Relaxed structures from a DFT study of the aqueous cleavage of the Ge-Si bond of Ge(SiH3)2F-SiH3 (a cluster model of SiGe) by HF2⁻; 3 further explicit waters

They can include metastable forms and fragments. Learned potentials proposed many of the starting structures.

The reactants' complex (3 F, 1 Ge, 16 H, 3 O and 3 Si atoms, charge -1, singlet), relaxed in B3LYP-D4 in a continuum of water:
26
pbc="F F F"
F 3.145 -0.891 1.898
Ge 1.556 -0.838 0.897
Si 0.114 -2.107 2.331
Si 1.203 1.53 0.807
Si 2.288 -1.928 -1.107
F -2.979 2.666 -0.228
F -1.736 2.898 -2.129
O -0.392 0.702 -2.786
O -0.629 -0.824 -0.513
O -2.772 0.243 0.837
H 0.873 -2.571 3.521
H -0.42 -3.29 1.61
H -1.025 -1.27 2.789
H 1.3 2.014 -0.593
H 2.239 2.218 1.622
H -0.136 1.875 1.347
H 3.733 -2.26 -1
H 2.088 -1.04 -2.28
H 1.523 -3.183 -1.318
H -2.859 1.164 0.485
H 0.545 0.944 -2.831
H -0.862 1.544 -2.562
H -0.553 -0.287 -1.339
H -2.356 2.785 -1.179
H -1.404 -0.443 -0.032
H -2.484 0.349 1.756

The products' complex (3 F, 1 Ge, 16 H, 3 O and 3 Si atoms, charge -1, singlet), relaxed in B3LYP-D4 in a continuum of water:
26
pbc="F F F"
F 3.052 1.875 0.208
Ge 1.751 0.611 0.764
Si 1.432 -0.418 -1.378
Si 0.433 2.109 2.087
Si -1.354 2.588 -1.724
F 3.025 -0.245 1.728
F 0.477 -0.844 1.526
O -2.012 -1.122 0.647
O -1.411 -3.439 -0.711
O 0.765 -3.512 1.128
H -0.019 -0.469 -1.681
H 1.973 -1.799 -1.33
H 2.126 0.352 -2.44
H -0.99 1.971 1.688
H 0.858 3.519 1.904
H 0.581 1.728 3.515
H -1.287 2.291 -3.175
H -1.96 3.925 -1.512
H 0.019 2.579 -1.16
H -2.173 1.557 -1.042
H -1.101 -0.947 0.989
H -2.214 -0.363 0.079
H -1.075 -3.203 -1.589
H -1.689 -2.58 -0.308
H 0.739 -2.551 1.331
H 0.057 -3.613 0.457

An intermediate (3 F, 1 Ge, 16 H, 3 O and 3 Si atoms, charge -1, singlet), relaxed in B3LYP-D4 in a continuum of water:
26
pbc="F F F"
F 3.376 1.76 0.218
Ge 1.918 0.6 -0.159
Si 1.853 0.818 -2.537
Si 2.805 -1.434 0.727
Si 0.218 1.707 1.105
F -3.945 1.146 2.015
F 0.141 -0.829 -0.636
O -2.055 0.051 -1.723
O -1.15 -2.079 1.249
O -3.373 -0.684 0.539
H 2.942 1.706 -3.026
H 0.553 1.399 -2.963
H 2.01 -0.512 -3.179
H 2.826 -2.487 -0.321
H 4.193 -1.242 1.228
H 1.965 -1.909 1.857
H -0.887 2.142 0.212
H -0.337 0.792 2.135
H 0.765 2.908 1.791
H -1.179 -0.254 -1.358
H -2.998 -0.343 -0.316
H -1.965 1.011 -1.817
H -0.596 -1.623 0.556
H -0.766 -1.805 2.095
H -2.625 -1.221 0.914
H -3.688 0.382 1.393
